Relaxed surfaces of YbMn2Sb2 (P-3m1)

Miller indices refer to the conventional cell with roughly a = 4.5 Å, c = 7.4 Å. A slab's termination, or an adsorbate's site, needn't be the most stable one. Unless it was free, the lattice is the bulk crystal's, which may come from another functional.

A (10-11) slab (8 Mn, 8 Sb and 4 Yb atoms), relaxed in r2SCAN:
20
Lattice="4.5007 0 0 2.2503 8.2712 0 0 0 27.5386" pbc="T T F"
Sb 4.501 0.255 8.23
Mn 2.25 1.667 8.216
Sb 2.25 4.235 8.823
Yb 4.501 6.39 8.785
Mn 4.501 2.794 9.55
Mn 2.25 8.266 11.024
Sb 4.501 6.825 11.81
Yb 2.25 4.584 12.029
Sb 4.501 2.39 12.319
Mn 2.25 0.973 13.019
Mn 4.501 6.387 14.52
Sb 2.25 4.97 15.22
Yb 4.501 2.776 15.509
Sb 2.25 0.536 15.728
Mn 2.25 7.365 16.514
Mn 2.25 4.567 17.988
Sb 4.501 3.126 18.715
Yb 2.25 0.97 18.754
Mn 4.501 5.693 19.324
Sb 2.25 7.105 19.309

A (20-21) slab (24 Mn, 24 Sb and 12 Yb atoms, net moment 0.3 μB), relaxed in r2SCAN with the first 26 atoms held:
60
Lattice="9.0014 0 0 2.2503 15.1021 0 0 0 26.537" pbc="T T F"
Mn 4.501 3.714 11.302
Mn 9.001 3.714 11.302
Yb 4.501 14.096 11.386
Yb 9.001 14.096 11.386
Mn 2.25 9.376 11.47
Mn 6.751 9.376 11.47
Sb 2.25 12.005 12.172
Sb 6.751 12.005 12.172
Sb 4.501 8.133 12.482
Sb 9.001 8.133 12.482
Mn 4.501 10.762 13.185
Mn 9.001 10.762 13.185
Yb 2.25 6.042 13.268
Yb 6.751 6.042 13.268
Mn 4.501 1.322 13.352
Mn 9.001 1.322 13.352
Sb 4.501 3.951 14.055
Sb 9.001 3.951 14.055
Sb 2.25 0.079 14.365
Sb 6.751 0.079 14.365
Mn 2.25 2.708 15.067
Mn 6.751 2.708 15.067
Mn 4.501 8.37 15.235
Mn 9.001 8.37 15.235
Yb 2.25 13.09 15.151
Yb 6.751 13.09 15.151
Yb 2.252 14.757 7.961
Mn 4.492 10.305 8.359
Mn 9.009 10.308 8.358
Sb 4.543 12.945 8.394
Sb 8.959 12.95 8.381
Sb 2.25 8.902 8.711
Sb 6.751 8.925 8.711
Mn 2.246 11.682 9.379
Mn 6.756 11.705 9.375
Yb 4.505 6.913 9.704
Yb 8.997 6.917 9.704
Sb 2.245 4.841 10.282
Sb 6.756 4.837 10.282
Sb 4.501 1.095 10.571
Sb 9.001 1.109 10.595
Mn 2.274 2.386 11.66
Mn 6.728 2.386 11.676
Mn 2.274 9.696 14.857
Mn 6.728 9.696 14.873
Sb 9.001 10.974 15.941
Sb 4.5 10.989 15.964
Sb 2.246 7.248 16.258
Sb 6.756 7.245 16.258
Yb 4.496 5.173 16.833
Yb 9.006 5.168 16.833
Mn 2.245 0.379 17.162
Mn 6.756 0.402 17.158
Sb 2.25 3.158 17.825
Sb 6.752 3.182 17.825
Sb 6.709 14.241 18.143
Mn 4.51 1.779 18.178
Mn 8.993 1.775 18.18
Sb 2.292 14.236 18.156
Yb 8.999 12.428 18.575

A (10-12) slab (8 Mn, 8 Sb and 4 Yb atoms), relaxed in r2SCAN:
20
Lattice="4.5007 0 0 0 10.6765 0 0 0 24.1078" pbc="T T F"
Sb 2.25 2.834 7.576
Mn 0 1.487 8.024
Yb 0 4.881 8.245
Sb 2.25 7.094 8.623
Sb 0 10.572 10.225
Mn 0 7.627 10.292
Mn 2.25 9.121 10.391
Yb 2.25 2.065 10.729
Mn 2.25 5.789 11.073
Sb 0 4.24 11.27
Sb 2.25 7.876 12.844
Mn 0 6.326 13.042
Yb 0 10.05 13.386
Mn 0 2.995 13.723
Mn 2.25 4.488 13.822
Sb 2.25 1.544 13.89
Sb 0 5.021 15.491
Yb 2.25 7.235 15.869
Mn 2.25 10.63 16.092
Sb 0 9.281 16.538

A (10-10) slab (12 Mn, 12 Sb and 6 Yb atoms), relaxed in r2SCAN:
30
Lattice="7.2952 0 0 0 9.0014 0 0 0 26.9331" pbc="T T F"
Yb 0.08 0 8.157
Sb 5.577 6.747 8.846
Sb 5.577 2.252 8.857
Mn 4.794 4.502 10.023
Mn 4.776 8.997 10.095
Sb 2.056 4.491 10.321
Sb 2.067 0.006 10.402
Mn 3.685 2.28 11.002
Mn 3.662 6.72 10.979
Yb 0.1 2.285 11.465
Yb 0.093 6.711 11.462
Sb 5.533 4.493 12.737
Sb 5.535 0.004 12.769
Mn 2.817 0.006 13.023
Mn 2.809 4.49 12.97
Mn 4.479 6.741 13.913
Mn 4.487 2.257 13.967
Sb 1.764 2.254 14.2
Sb 1.761 6.744 14.167
Yb 7.203 0.037 15.474
Yb 7.196 4.462 15.471
Mn 3.611 4.467 15.934
Mn 3.634 0.027 15.957
Sb 5.229 6.742 16.534
Sb 5.24 2.256 16.616
Mn 2.52 6.752 16.84
Mn 2.502 2.245 16.913
Sb 1.72 0 18.089
Sb 1.72 4.495 18.079
Yb 7.217 6.747 18.778
